Relaxed structures: Fm-3m YSb(100) on Pmmn Cu3Ge(100)

5 cells of YSb(100) on 4 of Cu3Ge(100), with [011] along [001]; the film is strained by +3.2% and −4.7% in the plane and +0.3% along its normal. The learned potential PET-MAD placed the film on the substrate, for up to three pairs of terminations. DFT then relaxed up to 6 Å on each side of the interface, with the rest of the substrate held and the rest of the film rigid, and the same atoms of each slab alone.

The interface (72 Cu, 24 Ge, 20 Sb and 20 Y atoms), relaxed in r2SCAN+rVV10:
136
Lattice="4.5194 0 0 0 20.8727 0 0 0 35.84" pbc="T T F"
Ge 3.746 2.613 6.705
Ge 3.746 7.831 6.705
Ge 3.746 13.049 6.705
Ge 3.746 18.267 6.705
Cu 3.767 0.004 6.838
Cu 3.767 5.222 6.838
Cu 3.767 10.44 6.838
Cu 3.767 15.659 6.838
Cu 1.512 1.326 6.851
Cu 1.51 3.897 6.852
Cu 1.512 6.544 6.851
Cu 1.51 9.116 6.852
Cu 1.512 11.762 6.851
Cu 1.51 14.334 6.852
Cu 1.512 16.981 6.851
Cu 1.51 19.552 6.852
Ge 0.799 0.003 8.871
Cu 3.017 1.332 8.905
Cu 0.712 2.611 8.915
Cu 3.018 3.891 8.903
Ge 0.799 5.221 8.871
Cu 3.017 6.551 8.905
Cu 0.712 7.829 8.915
Cu 3.018 9.109 8.903
Ge 0.799 10.439 8.871
Cu 3.017 11.769 8.905
Cu 0.712 13.047 8.915
Cu 3.018 14.327 8.903
Ge 0.799 15.657 8.871
Cu 3.017 16.987 8.905
Cu 0.712 18.266 8.915
Cu 3.018 19.545 8.903
Cu 3.786 0 10.955
Cu 1.521 1.298 10.959
Ge 3.74 2.609 10.988
Cu 1.52 3.921 10.958
Cu 3.786 5.218 10.955
Cu 1.521 6.516 10.959
Ge 3.74 7.827 10.988
Cu 1.52 9.139 10.958
Cu 3.786 10.437 10.955
Cu 1.521 11.735 10.959
Ge 3.74 13.046 10.988
Cu 1.52 14.357 10.958
Cu 3.786 15.655 10.955
Cu 1.521 16.953 10.959
Ge 3.74 18.264 10.988
Cu 1.52 19.576 10.958
Ge 0.758 5.217 13.013
Ge 0.781 10.438 13.024
Cu 3.016 14.338 13.045
Ge 0.794 15.653 13.008
Cu 3.016 16.968 13.046
Ge 0.779 20.868 13.024
Cu 3.026 1.3 13.069
Cu 0.77 2.591 13.067
Cu 3.024 3.912 13.05
Cu 3.024 6.522 13.051
Cu 0.769 7.843 13.065
Cu 3.026 9.134 13.069
Cu 3.011 11.733 13.07
Cu 0.758 13.041 13.056
Cu 0.758 18.264 13.056
Cu 3.011 19.574 13.071
Cu 1.532 1.243 15.116
Cu 1.526 3.955 15.078
Cu 1.525 6.481 15.077
Cu 1.531 9.183 15.116
Cu 1.522 11.753 15.13
Cu 1.535 14.337 15.088
Cu 3.766 15.652 15.117
Cu 1.534 16.965 15.088
Cu 1.521 19.55 15.13
Cu 3.763 -0.001 15.226
Ge 3.647 2.615 15.162
Cu 3.769 5.216 15.211
Ge 3.65 7.816 15.164
Cu 3.763 10.431 15.222
Ge 3.732 13.025 15.155
Ge 3.729 18.28 15.156
Cu 0.71 2.62 17.037
Cu 0.71 7.808 17.046
Ge 0.802 15.649 17.011
Ge 0.807 10.462 17.142
Ge 0.776 5.216 17.214
Cu 2.983 14.364 17.248
Cu 2.976 16.937 17.248
Ge 0.804 20.84 17.151
Cu 0.737 13.075 17.274
Cu 0.731 18.225 17.267
Cu 2.922 1.335 17.391
Cu 2.97 3.889 17.357
Cu 2.974 6.536 17.358
Cu 2.921 9.093 17.389
Cu 3.02 11.778 17.353
Cu 3.016 19.521 17.357
Sb 3.396 13.43 19.656
Sb 3.395 17.824 19.666
Sb 3.345 5.187 19.801
Y 1.127 15.628 19.786
Sb 3.367 1.085 19.943
Y 1.091 3.12 19.857
Y 1.092 7.25 19.867
Sb 3.369 9.286 19.941
Y 1.117 11.327 19.925
Y 1.115 19.92 19.932
Y 3.358 5.183 22.93
Y 3.375 13.533 22.87
Sb 1.116 15.62 22.896
Y 3.375 17.708 22.873
Y 3.361 1.023 22.961
Sb 1.1 3.108 22.96
Sb 1.1 7.259 22.964
Y 3.361 9.346 22.959
Sb 1.109 11.452 22.979
Sb 1.108 19.79 22.982
Sb 3.368 1.009 25.993
Sb 3.368 5.184 25.993
Sb 3.368 9.358 25.993
Sb 3.368 13.533 25.993
Sb 3.368 17.707 25.993
Y 1.11 3.096 26.068
Y 1.11 7.271 26.068
Y 1.11 11.445 26.068
Y 1.11 15.62 26.068
Y 1.11 19.794 26.068
Y 3.364 1.012 28.985
Y 3.364 5.186 28.985
Y 3.364 9.361 28.985
Y 3.364 13.536 28.985
Y 3.364 17.71 28.985
Sb 1.105 3.098 29.245
Sb 1.105 7.273 29.245
Sb 1.105 11.447 29.245
Sb 1.105 15.622 29.245
Sb 1.105 19.796 29.245

The strained slab of Fm-3m YSb(100) alone (20 Sb and 20 Y atoms), relaxed in r2SCAN+rVV10:
40
Lattice="4.5194 0 0 0 20.8727 0 0 0 23.04" pbc="T T F"
Sb 3.376 1.002 6.757
Sb 3.376 5.176 6.757
Sb 3.376 9.351 6.757
Sb 3.376 13.525 6.757
Sb 3.376 17.7 6.757
Y 1.116 3.089 7.001
Y 1.116 7.264 7.001
Y 1.116 11.438 7.001
Y 1.116 15.613 7
Y 1.116 19.787 7
Y 3.377 1 9.921
Y 3.377 5.174 9.921
Y 3.377 9.349 9.921
Y 3.377 13.523 9.921
Y 3.377 17.698 9.921
Sb 1.117 3.087 10.013
Sb 1.117 7.261 10.013
Sb 1.117 11.436 10.013
Sb 1.117 15.61 10.013
Sb 1.117 19.785 10.013
Sb 3.379 0.995 13.026
Sb 3.379 5.17 13.026
Sb 3.379 9.344 13.026
Sb 3.379 13.519 13.026
Sb 3.379 17.693 13.026
Y 1.121 3.082 13.101
Y 1.121 7.257 13.101
Y 1.121 11.431 13.101
Y 1.121 15.606 13.101
Y 1.121 19.78 13.101
Y 3.375 0.998 16.018
Y 3.375 5.173 16.018
Y 3.375 9.347 16.018
Y 3.375 13.522 16.018
Y 3.375 17.696 16.018
Sb 1.116 3.084 16.279
Sb 1.116 7.259 16.279
Sb 1.116 11.433 16.279
Sb 1.116 15.608 16.279
Sb 1.116 19.782 16.279
